Relaxed point defects in SrBe2As2 (P-3m1)

Each is one defect in a periodic cell, named by the atoms that it adds and removes. Nearby atoms may have rearranged, and its site needn't be the most stable one. Unless it was free, the lattice is the bulk crystal's, which may come from another functional.

One As vacancy (As19Be20Sr10, charge +3), loosely relaxed in r2SCAN:
49
Lattice="-5.9171 -3.4162 -7.095 -5.9171 -3.4162 7.095 -7.8894 6.8324 0" pbc="T T T"
As -9.869 -1.15 -5.049
As -11.796 2.24 -5.045
Be -13.789 1.129 -4.352
Be -9.819 1.106 -4.355
Be -8.401 -2.581 -4.239
Be -11.315 4.242 -4.241
Be -13.806 -1.138 -2.717
Be -9.892 -1.097 -2.703
Be -15.747 2.223 -2.698
Be -11.871 2.228 -2.707
Be -7.953 2.258 -2.712
Be -5.911 -1.136 -2.47
As -3.986 -2.252 -2.153
As -7.841 -2.244 -2.151
As -9.864 -5.685 -2.08
As -11.828 -2.277 -2.079
As -13.808 1.134 -2.068
As -9.884 1.142 -2.073
As -5.917 1.091 -2.144
Sr -13.849 -3.372 -0.086
Sr -9.79 -3.379 -0.099
Sr -15.761 0.011 -0.043
Sr -11.842 -0.003 -0.022
Sr -7.903 0.046 0.018
Sr -3.931 0.001 0.011
Sr -13.802 3.375 0.01
Sr -9.871 3.403 -0.016
Sr -5.937 3.387 -0.045
As -5.939 -1.155 2.045
As -13.799 -1.141 2.046
As -15.776 2.276 2.044
As -9.845 -1.134 2.051
As -11.827 2.28 2.061
As -7.885 2.297 2.06
As -9.85 5.677 2.053
Be -7.881 -2.272 2.731
Be -3.997 -2.298 2.682
Be -5.971 1.114 2.684
Be -13.773 1.165 2.671
Be -9.854 1.189 2.681
Be -11.824 -1.683 2.855
Be -7.873 -4.516 4.384
Be -9.806 -1.145 4.392
Be -5.903 -1.128 4.377
Be -11.829 2.268 4.374
As -7.872 -2.272 5.04
As -13.826 1.13 4.987
As -9.868 1.129 4.997
Sr -13.776 3.344 7.016

One As vacancy (As19Be20Sr10, charge +1), loosely relaxed in r2SCAN:
49
Lattice="-5.9171 -3.4162 -7.095 -5.9171 -3.4162 7.095 -7.8894 6.8324 0" pbc="T T T"
Sr -5.927 -3.415 -7.076
As -9.842 -1.151 -5.035
As -11.81 2.245 -5.028
Be -13.792 1.127 -4.38
Be -9.835 1.11 -4.384
Be -8.067 -2.401 -4.311
Be -11.624 4.416 -4.313
Be -5.924 -1.151 -2.908
Be -13.809 -1.136 -2.701
Be -9.871 -1.129 -2.715
Be -15.782 2.267 -2.704
Be -11.84 2.27 -2.708
Be -7.906 2.277 -2.708
As -9.871 -5.679 -2.06
As -11.83 -2.274 -2.066
As -7.864 -2.252 -2.108
As -3.984 -2.253 -2.123
As -13.813 1.145 -2.07
As -9.869 1.147 -2.073
As -5.919 1.091 -2.125
Sr -13.8 -3.424 0.003
Sr -9.841 -3.405 -0.008
Sr -5.915 -3.411 -0.016
Sr -15.769 -0.008 -0.011
Sr -11.832 0.006 -0.008
Sr -7.884 0.002 -0.012
Sr -3.944 -0.005 -0.011
Sr -9.871 3.427 -0.007
Sr -5.926 3.404 -0.026
As -5.919 -1.154 2.069
As -13.803 -1.14 2.058
As -9.848 -1.149 2.062
As -15.774 2.272 2.056
As -11.829 2.278 2.078
As -7.873 2.267 2.067
As -9.852 5.682 2.07
Be -7.883 -2.282 2.711
Be -13.796 1.144 2.698
Be -9.854 1.148 2.708
Be -5.928 1.119 2.698
Be -11.852 4.539 2.704
Be -11.83 -2.025 2.783
Be -7.89 -4.549 4.381
Be -9.856 -1.141 4.39
Be -5.918 -1.135 4.399
Be -11.833 2.28 4.399
As -7.889 -2.274 5.036
As -13.815 1.146 5.024
As -9.863 1.133 5.031

One As vacancy (As19Be20Sr10, charge +2, atomic moments summing to 0.2 μB), loosely relaxed in r2SCAN:
49
Lattice="-5.9171 -3.4162 -7.095 -5.9171 -3.4162 7.095 -7.8894 6.8324 0" pbc="T T T"
As -9.863 -1.154 -5.045
As -11.793 2.234 -5.039
Be -13.79 1.129 -4.368
Be -9.822 1.104 -4.37
Be -8.264 -2.509 -4.277
Be -11.44 4.314 -4.284
Be -13.806 -1.139 -2.711
Be -9.887 -1.112 -2.712
Be -15.765 2.239 -2.705
Be -11.856 2.243 -2.711
Be -7.933 2.275 -2.711
Be -5.923 -1.146 -2.623
As -9.864 -5.684 -2.076
As -11.829 -2.275 -2.077
As -7.864 -2.254 -2.126
As -3.982 -2.256 -2.141
As -13.81 1.138 -2.073
As -9.875 1.145 -2.076
As -5.919 1.095 -2.138
Sr -13.817 -3.402 -0.03
Sr -9.832 -3.391 -0.039
Sr -15.763 -0.014 -0.035
Sr -11.84 0 -0.02
Sr -7.9 0.022 -0.002
Sr -3.938 -0.001 -0.005
Sr -13.801 3.402 -0.006
Sr -9.866 3.416 -0.014
Sr -5.928 3.405 -0.04
Sr -7.887 6.804 -0.017
As -13.804 -1.129 2.05
As -15.764 2.271 2.049
As -5.931 -1.156 2.055
As -9.844 -1.13 2.054
As -11.826 2.278 2.066
As -7.879 2.286 2.059
As -9.858 5.671 2.056
Be -7.883 -2.276 2.72
Be -5.955 1.116 2.69
Be -13.779 1.159 2.688
Be -9.85 1.176 2.697
Be -11.872 4.53 2.691
Be -11.826 -1.813 2.816
Be -7.877 -4.531 4.382
Be -9.826 -1.14 4.389
Be -5.909 -1.133 4.387
Be -11.827 2.272 4.386
As -7.882 -2.273 5.033
As -13.818 1.145 5.011
As -9.859 1.129 5.017

One Sr vacancy (As20Be20Sr9, charge -2), loosely relaxed in r2SCAN:
49
Lattice="-5.9171 -3.4162 -7.095 -5.9171 -3.4162 7.095 -7.8894 6.8324 0" pbc="T T T"
As -5.911 -1.173 -4.993
As -9.857 -1.134 -5.025
As -11.848 2.29 -4.999
Be -7.848 -2.295 -4.397
Be -13.795 1.185 -4.396
Be -9.889 1.165 -4.387
Be -11.847 4.544 -4.402
Be -7.964 -4.596 -2.736
Be -13.821 -1.136 -2.692
Be -9.859 -1.13 -2.686
Be -5.922 -1.112 -2.697
Be -11.831 2.27 -2.708
Be -7.882 2.319 -2.721
As -9.926 -5.723 -2.08
As -11.844 -2.275 -2.083
As -3.944 -2.264 -2.054
As -7.921 -2.279 -2.047
As -13.837 1.129 -2.048
As -9.855 1.159 -2.044
As -5.907 1.17 -2.044
Sr -13.759 -3.523 -0.013
Sr -9.92 -3.54 -0.006
Sr -15.894 -0.014 -0.009
Sr -11.87 0.002 -0.014
Sr -7.854 -0.006 0.003
Sr -3.829 0.016 -0.002
Sr -13.81 3.411 -0.006
Sr -9.791 3.527 -0.004
Sr -5.972 3.525 0.005
As -13.812 -1.174 2.03
As -9.868 -1.159 2.03
As -5.884 -1.133 2.038
As -15.774 2.257 2.043
As -11.797 2.276 2.034
As -7.878 2.278 2.065
As -9.796 5.719 2.066
Be -11.837 -2.324 2.707
Be -7.892 -2.274 2.691
Be -13.796 1.108 2.683
Be -9.86 1.128 2.675
Be -5.903 1.134 2.675
Be -11.757 4.593 2.723
Be -9.83 -1.166 4.372
Be -5.926 -1.185 4.384
Be -15.762 2.284 4.387
Be -11.873 2.291 4.383
As -7.871 -2.294 4.982
As -9.866 1.131 5.015
As -13.811 1.169 4.979

One Be vacancy (As20Be19Sr10, charge -2), relaxed in r2SCAN:
49
Lattice="-5.9171 -3.4162 -7.095 -5.9171 -3.4162 7.095 -7.8894 6.8324 0" pbc="T T T"
Sr -5.942 -3.397 -7.07
As -5.914 -1.148 -5.061
As -9.849 -1.162 -5.03
As -11.827 2.282 -5.019
Be -13.795 1.132 -4.413
Be -9.861 1.127 -4.406
Be -7.81 -2.245 -4.323
Be -4.012 -2.228 -4.329
Be -7.968 -4.549 -2.684
Be -9.88 -1.233 -2.681
Be -13.823 -1.116 -2.702
Be -11.758 2.298 -2.669
Be -7.834 2.32 -2.673
As -8.002 -2.357 -2.054
As -11.895 -2.278 -2.081
As -17.795 1.109 -2.079
As -9.841 1.098 -2.085
As -13.809 1.153 -2.084
As -5.909 1.26 -2.056
As -11.74 4.507 -2.05
Sr -5.915 -3.39 -0.088
Sr -7.846 -0.035 -0.091
Sr -3.952 -0.015 -0.075
Sr -13.801 -3.431 0.026
Sr -9.905 -3.438 0.018
Sr -15.782 0.028 0.014
Sr -11.824 -0.014 -0.005
Sr -9.824 3.395 -0.018
Sr -5.903 3.442 -0.002
As -11.82 2.263 2.047
As -7.864 2.252 2.049
As -5.888 -1.15 2.059
As -13.797 -1.145 2.073
As -9.835 -1.141 2.06
As -15.76 2.286 2.066
As -9.856 5.674 2.063
Be -7.872 -2.274 2.682
Be -13.804 1.145 2.694
Be -9.835 1.128 2.684
Be -5.893 1.136 2.687
Be -11.809 4.543 2.686
Be -11.819 -2.365 2.766
Be -5.958 -1.151 4.393
Be -9.912 -1.075 4.412
Be -15.775 2.234 4.419
Be -11.844 2.276 4.395
As -7.915 -2.261 5.008
As -13.792 1.176 5.021
As -9.853 1.197 5.02

One interstitial As atom (As21Be20Sr10, charge +1), relaxed in r2SCAN:
51
Lattice="-5.9171 -3.4162 -7.095 -5.9171 -3.4162 7.095 -7.8894 6.8324 0" pbc="T T T"
Sr -5.875 -3.385 -6.979
As -9.838 -1.148 -4.997
As -11.736 1.843 -4.983
Be -7.865 -2.265 -4.416
Be -13.882 0.86 -4.378
Be -9.714 1.02 -4.271
As -12.821 3.42 -3.517
Be -6.015 -0.937 -2.762
Be -13.911 -1.335 -2.72
Be -9.867 -1.188 -2.687
Be -11.917 1.52 -2.729
Be -15.818 2.184 -2.708
Be -7.96 2.347 -2.694
As -9.89 -5.709 -2.061
As -11.855 -2.296 -2.098
As -7.87 -2.302 -2.126
As -3.821 -1.823 -2.119
As -6.002 1.191 -2.066
As -13.938 0.84 -2.034
As -9.865 1.057 -1.984
Sr -13.705 3.389 -0.19
Sr -9.855 -3.366 -0.085
Sr -6.005 3.337 -0.084
Sr -13.883 -3.334 -0.038
Sr -7.877 -0.092 0.013
Sr -9.887 3.414 -0.024
Sr -11.859 -0.058 0.062
Sr -15.864 -0.02 0.07
Sr -3.941 0.117 0.1
As -7.842 -4.425 1.966
As -11.918 -4.286 2.006
As -7.942 2.143 2.029
As -11.86 2.277 2.045
As -5.874 -1.162 2.052
As -13.859 -1.063 2.114
As -9.861 -1.144 2.09
As -9.815 5.649 2.082
Be -9.894 -4.942 2.721
Be -7.856 -2.2 2.71
Be -11.889 -2.106 2.695
Be -9.911 1.097 2.685
Be -5.914 1.099 2.69
Be -13.844 1.201 2.705
Be -11.838 4.534 2.695
Be -7.73 -4.344 4.283
Be -9.919 -1.146 4.401
Be -5.911 -1.121 4.393
Be -11.872 2.266 4.386
As -7.874 -2.2 5.048
As -9.972 1.087 5.02
As -13.853 1.202 5.03

One interstitial As atom (As21Be20Sr10, charge +3), loosely relaxed in r2SCAN:
51
Lattice="-5.9171 -3.4162 -7.095 -5.9171 -3.4162 7.095 -7.8894 6.8324 0" pbc="T T T"
As -9.903 -1.098 -5.082
As -5.904 -1.112 -5.025
As -11.793 2.268 -5.028
Be -8.05 -2.154 -4.468
Be -3.747 -2.155 -4.478
Be -13.787 0.928 -4.466
Be -9.764 1.123 -4.359
As -13.8 3.415 -3.577
Be -13.817 -1.248 -2.794
Be -9.949 -1.13 -2.793
Be -5.929 -0.929 -2.683
Be -15.967 2.154 -2.673
Be -11.663 2.152 -2.68
Be -7.898 2.311 -2.739
As -11.845 -2.274 -2.095
As -7.92 -2.272 -2.12
As -3.928 -2.254 -2.14
As -13.81 1.111 -2.123
As -9.809 1.091 -2.071
As -5.934 1.219 -2.067
As -9.93 -5.73 -2.05
Sr -13.815 -3.412 -0.06
Sr -5.933 3.447 -0.068
Sr -9.87 -3.422 -0.03
Sr -15.78 0 -0.024
Sr -11.807 -0.013 0.002
Sr -7.854 -0.04 0.009
Sr -3.973 0.032 -0.026
Sr -13.754 3.438 -0.012
Sr -9.841 3.374 -0.025
As -9.842 -1.157 2.047
As -13.788 -1.141 2.041
As -7.868 2.2 2.006
As -15.701 2.313 1.99
As -11.805 2.27 2.046
As -5.879 -1.15 2.058
As -9.871 5.668 2.083
Be -7.869 -2.253 2.679
Be -11.815 -2.169 2.736
Be -13.763 1.135 2.67
Be -9.868 1.121 2.678
Be -5.902 1.107 2.683
Be -11.926 4.477 2.756
Be -7.79 -4.48 4.281
Be -9.846 -1.124 4.362
Be -5.951 -1.134 4.367
Be -11.842 2.251 4.358
As -7.908 -2.272 4.991
As -13.835 1.151 4.98
As -9.87 1.153 4.995
Sr -5.946 -3.419 7.046

One interstitial As atom (As21Be20Sr10, charge -1), loosely relaxed in r2SCAN:
51
Lattice="-5.9171 -3.4162 -7.095 -5.9171 -3.4162 7.095 -7.8894 6.8324 0" pbc="T T T"
As -4.858 -2.411 -5.332
As -9.897 -1.219 -5.007
As -11.597 2.024 -4.892
As -6.38 -0.671 -4.81
Be -7.999 -2.269 -4.357
Be -13.739 1.151 -4.379
Be -9.698 0.973 -4.343
Be -11.133 4.243 -4.067
Be -7.926 -4.518 -2.742
Be -9.903 -1.17 -2.679
Be -13.865 -1.096 -2.701
Be -7.943 2.26 -2.721
Be -6.023 -1.058 -2.613
Be -11.845 2.261 -2.635
As -9.932 -5.648 -2.203
As -11.898 -2.264 -2.07
As -13.87 1.173 -2.055
As -7.962 -2.289 -2.009
As -3.997 -2.227 -2.027
As -9.882 1.115 -2.04
As -5.977 1.213 -1.992
Sr -13.938 -3.351 -0.056
Sr -5.925 -3.397 -0.009
Sr -11.88 0.01 -0.022
Sr -7.916 0.01 0.014
Sr -3.964 0.029 0.018
Sr -15.942 0.108 0.014
Sr -9.846 3.44 -0.008
Sr -5.939 3.46 0.034
Sr -9.962 -3.465 0.09
As -5.924 -1.115 2.031
As -13.837 -1.022 2.049
As -11.761 2.295 2.007
As -9.794 5.729 2.024
As -9.862 -1.079 2.069
As -7.886 2.302 2.076
As -15.583 2.361 2.111
Be -3.896 -2.247 2.614
Be -13.691 1.242 2.631
Be -7.865 -2.218 2.672
Be -5.957 1.147 2.684
Be -9.83 1.194 2.661
Be -11.88 -1.943 2.762
Be -11.887 2.306 4.321
Be -7.937 -4.519 4.382
Be -9.965 -1.074 4.384
Be -5.992 -1.097 4.353
As -13.844 1.083 4.926
As -8.016 -2.198 4.959
As -9.944 1.215 5.005
Sr -6.092 -3.514 6.722

One interstitial As atom (As21Be20Sr10, charge -3), relaxed in r2SCAN:
51
Lattice="-5.9171 -3.4162 -7.095 -5.9171 -3.4162 7.095 -7.8894 6.8324 0" pbc="T T T"
Sr -5.937 -3.422 -6.93
As -11.649 2.168 -5.09
As -9.882 -1.208 -4.992
Be -7.975 -2.391 -4.398
Be -3.963 -2.272 -4.354
Be -13.901 1.126 -4.403
Be -9.768 1.072 -4.438
As -5.89 -3.401 -3.626
Be -9.918 -1.1 -2.662
Be -5.809 -1.113 -2.706
Be -15.755 2.278 -2.743
Be -7.835 2.298 -2.696
Be -11.732 2.356 -2.705
Be -13.804 -1.26 -2.634
As -11.829 -2.329 -2.102
As -17.77 1.11 -2.075
As -9.818 1.185 -2.106
As -5.877 1.162 -2.084
As -8.023 -2.193 -2.011
As -3.706 -2.139 -2.03
As -13.763 0.965 -2.042
Sr -13.775 3.423 -0.153
Sr -13.834 -3.361 0.011
Sr -9.868 -3.431 0.007
Sr -11.806 -0.06 -0.021
Sr -15.761 0.02 -0.022
Sr -7.884 0.026 -0.023
Sr -3.959 0.018 -0.008
Sr -9.838 3.389 0.008
Sr -5.911 3.388 0.015
As -11.871 -4.337 2.028
As -5.982 -1.165 2.045
As -11.885 2.21 2.048
As -10.108 5.535 2.044
As -7.871 -4.528 2.066
As -13.803 -1.08 2.095
As -9.823 -1.128 2.084
As -7.917 2.255 2.081
Be -11.834 -2.127 2.629
Be -12.01 4.445 2.643
Be -7.907 -2.27 2.682
Be -9.863 1.123 2.678
Be -5.958 1.113 2.689
Be -13.847 1.159 2.686
Be -7.725 -4.459 4.448
Be -5.88 -1.161 4.405
Be -9.853 -1.118 4.411
Be -11.818 2.268 4.406
As -7.837 -2.219 5.041
As -9.894 1.137 5.004
As -13.743 1.162 5.045

One interstitial As atom (As21Be20Sr10, charge +2, atomic moments summing to 0.5 μB), loosely relaxed in r2SCAN:
51
Lattice="-5.9171 -3.4162 -7.095 -5.9171 -3.4162 7.095 -7.8894 6.8324 0" pbc="T T T"
As -9.887 -1.093 -5.081
As -11.805 2.265 -5.015
Be -7.963 -2.097 -4.493
Be -3.833 -2.092 -4.497
Be -13.794 0.934 -4.412
Be -9.783 1.143 -4.359
As -13.801 3.415 -3.576
Be -9.931 -1.144 -2.791
Be -13.813 -1.298 -2.734
Be -5.921 -0.937 -2.739
Be -15.881 2.091 -2.656
Be -11.752 2.095 -2.657
Be -7.894 2.302 -2.728
As -11.817 -2.321 -2.12
As -7.91 -2.268 -2.137
As -3.933 -2.258 -2.145
As -13.808 0.953 -2.055
As -17.799 1.09 -2.055
As -9.827 1.092 -2.069
As -5.926 1.2 -2.081
Sr -13.826 -3.385 -0.064
Sr -13.782 3.396 -0.053
Sr -5.945 3.429 -0.054
Sr -9.83 -3.401 -0.044
Sr -15.794 -0.009 -0.013
Sr -11.803 -0.044 0.008
Sr -7.85 -0.027 -0.003
Sr -3.957 0.045 -0.034
Sr -0.032 0.023 -0.003
Sr -9.835 3.379 -0.024
As -7.831 -4.507 1.997
As -11.824 -4.372 2
As -5.879 -1.154 2.04
As -9.819 -1.116 2.046
As -7.871 2.212 2.024
As -11.819 2.27 2.044
As -13.813 -1.097 2.064
As -9.863 5.672 2.088
Be -7.872 -2.238 2.677
Be -11.817 -2.121 2.678
Be -9.858 1.136 2.677
Be -5.902 1.112 2.672
Be -13.793 1.162 2.673
Be -11.918 4.488 2.744
Be -7.796 -4.49 4.293
Be -5.922 -1.165 4.366
Be -9.856 -1.137 4.362
Be -11.844 2.236 4.362
As -7.897 -2.273 4.995
As -9.896 1.116 4.993
As -13.836 1.151 4.998

One interstitial As atom (As21Be20Sr10, charge -2, atomic moments summing to 0.4 μB), loosely relaxed in r2SCAN:
51
Lattice="-5.9171 -3.4162 -7.095 -5.9171 -3.4162 7.095 -7.8894 6.8324 0" pbc="T T T"
Sr -5.951 -3.409 -6.941
As -9.891 -1.164 -5.021
As -11.741 2.221 -5.036
Be -7.937 -2.314 -4.458
Be -3.954 -2.12 -4.355
Be -13.969 1.107 -4.358
Be -9.807 1.104 -4.387
As -13.735 3.377 -3.635
Be -9.876 -1.125 -2.705
Be -5.771 -1.107 -2.745
Be -15.778 2.131 -2.736
Be -7.85 2.301 -2.686
Be -13.796 -1.283 -2.648
Be -11.756 2.304 -2.641
As -11.791 -2.332 -2.11
As -7.915 -2.258 -2.094
As -17.782 1.094 -2.067
As -9.808 1.151 -2.075
As -5.88 1.165 -2.085
As -3.709 -2.136 -2.036
As -13.785 0.914 -2.009
Sr -13.763 3.405 -0.145
Sr -13.815 -3.352 0.004
Sr -9.842 -3.424 -0.027
Sr -11.816 -0.066 -0.009
Sr -15.788 0.012 0.014
Sr -7.871 0.003 -0.032
Sr -3.958 0.027 -0.002
Sr -9.847 3.391 0.003
Sr -5.927 3.401 0.018
As -11.849 -4.31 2.013
As -5.979 -1.16 2.043
As -10.108 5.547 2.049
As -7.863 -4.507 2.061
As -13.84 -1.072 2.107
As -9.835 -1.12 2.073
As -11.878 2.212 2.055
As -7.919 2.25 2.077
Be -11.842 -2.109 2.641
Be -12.013 4.449 2.641
Be -7.905 -2.249 2.685
Be -9.857 1.125 2.68
Be -5.944 1.118 2.683
Be -13.841 1.164 2.693
Be -5.886 -1.159 4.398
Be -9.862 -1.125 4.406
Be -11.821 2.251 4.403
Be -7.724 -4.451 4.45
As -7.842 -2.213 5.035
As -9.885 1.124 5.01
As -13.749 1.164 5.046

One interstitial Sr atom (As20Be20Sr11, charge +2), loosely relaxed in r2SCAN:
51
Lattice="-5.9171 -3.4162 -7.095 -5.9171 -3.4162 7.095 -7.8894 6.8324 0" pbc="T T T"
As -9.947 -1.094 -5.084
As -5.927 -1.006 -5.066
As -11.695 2.226 -5.067
Be -8.141 -2.112 -4.446
Be -13.82 0.82 -4.443
Be -9.761 1.131 -4.41
Sr -13.802 3.415 -3.585
Be -9.955 -1.13 -2.752
Be -7.873 2.32 -2.756
Be -13.814 -1.252 -2.743
Be -5.904 -0.824 -2.717
Be -16.042 2.122 -2.693
Be -11.578 2.11 -2.717
As -11.847 -2.299 -2.107
As -8.019 -2.226 -2.095
As -3.836 -2.176 -2.12
As -13.79 1.004 -2.097
As -17.848 1.078 -2.063
As -9.771 1.095 -2.079
As -5.913 1.259 -2.079
Sr -13.83 -3.37 -0.059
Sr -5.957 3.451 -0.063
Sr -9.867 -3.418 -0.033
Sr -15.759 0.009 -0.037
Sr -11.799 -0.043 -0.009
Sr -7.859 -0.041 -0.009
Sr -3.95 0.034 -0.029
Sr -13.76 3.427 -0.005
Sr -9.84 3.379 -0.042
As -5.901 -1.162 2.043
As -13.785 -1.122 2.037
As -9.834 -1.148 2.041
As -11.823 2.238 2.025
As -7.885 2.155 2.011
As -15.668 2.338 1.994
As -9.963 5.591 2.049
Be -17.473 1.295 2.625
Be -11.818 -2.166 2.674
Be -7.872 -2.239 2.675
Be -13.765 1.13 2.658
Be -9.878 1.099 2.671
Be -5.924 1.091 2.686
Be -11.914 4.47 2.687
Be -7.799 -4.471 4.339
Be -9.839 -1.097 4.354
Be -5.95 -1.135 4.369
Be -11.847 2.238 4.35
As -7.897 -2.239 5
As -13.815 1.156 4.984
As -9.884 1.151 4.984
Sr -5.96 -3.441 7.034

One interstitial Be atom (As20Be21Sr10, charge +2), loosely relaxed in r2SCAN:
51
Lattice="-5.9171 -3.4162 -7.095 -5.9171 -3.4162 7.095 -7.8894 6.8324 0" pbc="T T T"
As -9.866 -1.121 -5.058
As -5.899 -1.219 -5.026
As -11.856 2.293 -5.036
Be -13.782 1.032 -4.454
Be -11.728 4.599 -4.464
Be -7.942 -2.228 -4.431
Be -9.81 1.131 -4.358
Be -13.73 3.374 -3.762
Be -13.818 -1.16 -2.766
Be -7.961 -4.561 -2.676
Be -9.904 -1.137 -2.741
Be -5.956 -1.072 -2.676
Be -11.773 2.231 -2.668
Be -7.902 2.287 -2.72
As -9.878 -5.684 -2.073
As -11.852 -2.26 -2.091
As -7.894 -2.275 -2.097
As -3.994 -2.291 -2.129
As -9.856 1.129 -2.065
As -13.814 1.198 -2.121
As -5.936 1.155 -2.069
Sr -13.811 -3.41 -0.052
Sr -5.923 3.423 -0.059
Sr -9.869 -3.412 -0.027
Sr -15.75 -0.005 -0.038
Sr -11.823 0.013 0.001
Sr -7.888 -0.007 0.005
Sr -3.948 -0.005 -0.029
Sr -13.796 3.41 0.01
Sr -9.861 3.413 -0.03
As -7.863 2.248 2.026
As -15.741 2.275 2.013
As -11.805 2.277 2.046
As -13.791 -1.165 2.051
As -9.858 -1.157 2.052
As -5.875 -1.15 2.053
As -9.781 5.72 2.068
Be -11.815 -2.252 2.739
Be -7.875 -2.274 2.677
Be -13.774 1.128 2.674
Be -9.858 1.132 2.681
Be -5.894 1.123 2.684
Be -11.845 4.525 2.735
Be -7.877 -4.531 4.316
Be -9.867 -1.129 4.371
Be -5.939 -1.128 4.369
Be -11.84 2.276 4.363
As -7.916 -2.273 4.991
As -13.837 1.146 4.987
As -9.865 1.159 4.999
Sr -13.811 3.402 6.989

One interstitial Be atom (As20Be21Sr10, charge +1, atomic moments summing to 0.4 μB), relaxed in r2SCAN:
51
Lattice="-5.9171 -3.4162 -7.095 -5.9171 -3.4162 7.095 -7.8894 6.8324 0" pbc="T T T"
As -5.902 -1.18 -5.033
As -9.854 -1.136 -5.046
As -11.854 2.286 -5.033
Be -3.864 -2.23 -4.467
Be -13.796 1.04 -4.458
Be -7.922 -2.246 -4.432
Be -9.809 1.128 -4.385
Be -13.732 3.367 -3.707
Be -7.938 -4.557 -2.677
Be -13.822 -1.178 -2.748
Be -9.906 -1.138 -2.725
Be -5.948 -1.085 -2.686
Be -11.773 2.242 -2.671
Be -7.902 2.297 -2.719
As -9.879 -5.687 -2.095
As -11.851 -2.272 -2.094
As -7.894 -2.269 -2.1
As -3.976 -2.279 -2.119
As -9.86 1.136 -2.081
As -13.807 1.173 -2.119
As -5.934 1.157 -2.086
Sr -13.816 -3.411 -0.03
Sr -9.859 -3.411 -0.028
Sr -5.906 -3.41 -0.02
Sr -15.775 0.004 -0.031
Sr -11.82 -0.012 -0.012
Sr -7.891 -0.01 -0.009
Sr -3.944 0.011 -0.025
Sr -9.853 3.409 -0.025
Sr -5.909 3.415 -0.041
As -5.896 -1.151 2.046
As -13.798 -1.146 2.047
As -7.868 2.246 2.033
As -15.744 2.279 2.033
As -11.814 2.267 2.039
As -9.848 -1.154 2.051
As -9.811 5.701 2.062
Be -7.87 -2.269 2.676
Be -11.816 -2.235 2.708
Be -13.772 1.132 2.675
Be -9.861 1.132 2.674
Be -5.894 1.117 2.674
Be -11.866 4.517 2.702
Be -7.858 -4.526 4.345
Be -9.862 -1.134 4.375
Be -5.944 -1.13 4.366
Be -11.843 2.273 4.364
As -7.904 -2.267 4.996
As -13.816 1.151 4.994
As -9.873 1.155 4.999
Sr -5.923 -3.413 7.026

As in place of one Sr atom (As21Be20Sr9, charge +1), loosely relaxed in r2SCAN:
50
Lattice="-5.9171 -3.4162 -7.095 -5.9171 -3.4162 7.095 -7.8894 6.8324 0" pbc="T T T"
As -5.925 -1.199 -4.973
As -9.865 -1.134 -4.998
As -11.882 2.291 -4.996
Be -7.881 -2.276 -4.359
Be -13.793 1.138 -4.362
Be -9.922 1.155 -4.366
Be -11.875 4.527 -4.388
Be -15.442 2.465 -2.754
Be -9.866 -1.168 -2.686
Be -13.807 -1.141 -2.704
Be -5.892 -1.116 -2.684
Be -7.923 1.948 -2.749
Be -11.806 2.293 -2.708
As -11.85 -2.279 -2.064
As -17.865 1.069 -2.064
As -7.895 -2.256 -2
As -3.918 -2.252 -2.038
As -13.783 1.124 -2.001
As -9.875 1.114 -2.019
As -5.925 1.139 -1.968
Sr -13.779 -3.465 0.047
Sr -9.918 -3.486 0.037
Sr -11.827 -0.028 0.034
Sr -13.79 3.419 -0.011
Sr -9.792 3.505 0.027
Sr -15.848 -0.03 0.05
Sr -7.888 0.003 0.057
Sr -3.827 0.006 0.054
Sr -5.942 3.477 0.059
As -5.881 -1.144 2.011
As -15.769 2.264 2.02
As -11.794 2.271 2
As -9.831 -1.183 2.136
As -13.807 -1.141 2.121
As -7.878 2.263 2.09
As -9.864 5.674 2.172
Be -7.808 -2.311 2.649
Be -13.783 1.189 2.629
Be -11.817 -2.363 2.75
Be -9.833 1.141 2.698
Be -5.902 1.147 2.698
Be -11.875 4.513 2.704
Be -5.943 -1.053 4.278
Be -10.161 -0.993 4.345
Be -15.851 2.234 4.278
Be -11.783 2.223 4.274
As -13.79 1.145 4.945
As -7.871 -2.264 4.973
As -9.878 1.153 5.045
As -13.917 3.345 6.216

As in place of one Sr atom (As21Be20Sr9, charge -1), relaxed in r2SCAN:
50
Lattice="-5.9171 -3.4162 -7.095 -5.9171 -3.4162 7.095 -7.8894 6.8324 0" pbc="T T T"
As -9.85 -1.145 -5.024
As -11.859 2.281 -4.966
As -5.92 -1.158 -4.822
Be -9.885 1.145 -4.364
Be -13.793 1.154 -4.366
Be -11.864 4.526 -4.362
Be -7.869 -2.285 -4.34
Be -7.787 -4.453 -2.698
Be -13.829 -1.131 -2.706
Be -9.854 -1.121 -2.696
Be -11.828 2.251 -2.678
Be -7.883 2.274 -2.716
Be -5.896 -1.104 -2.575
As -17.735 1.007 -2.165
As -11.85 -2.237 -2.103
As -7.925 -2.266 -1.979
As -13.844 1.114 -2.017
As -9.849 1.132 -2.032
As -5.902 1.175 -1.957
As -11.833 4.519 -2.005
Sr -13.716 -3.537 0.01
Sr -9.991 -3.547 0.021
Sr -15.866 -0.071 0.038
Sr -11.818 -0.021 0.006
Sr -7.891 -0.007 0.037
Sr -3.841 -0.015 0.049
Sr -13.807 3.383 0.001
Sr -9.775 3.501 -0.003
Sr -5.951 3.518 0.032
As -13.799 -1.209 2.038
As -15.781 2.219 2.022
As -11.801 2.248 2.009
As -9.851 -1.188 2.107
As -5.889 -1.153 2.054
As -7.879 2.271 2.079
As -9.83 5.692 2.149
Be -7.836 -2.329 2.599
Be -11.835 4.519 2.636
Be -13.798 1.062 2.652
Be -9.846 1.129 2.695
Be -5.898 1.165 2.671
Be -11.84 -2.332 2.786
Be -15.794 2.12 4.332
Be -11.839 2.157 4.33
Be -9.96 -1.076 4.405
Be -5.921 -1.052 4.38
As -7.955 -2.43 4.886
As -13.798 1.099 4.94
As -9.849 1.115 5.036
As -5.965 -2.515 6.368
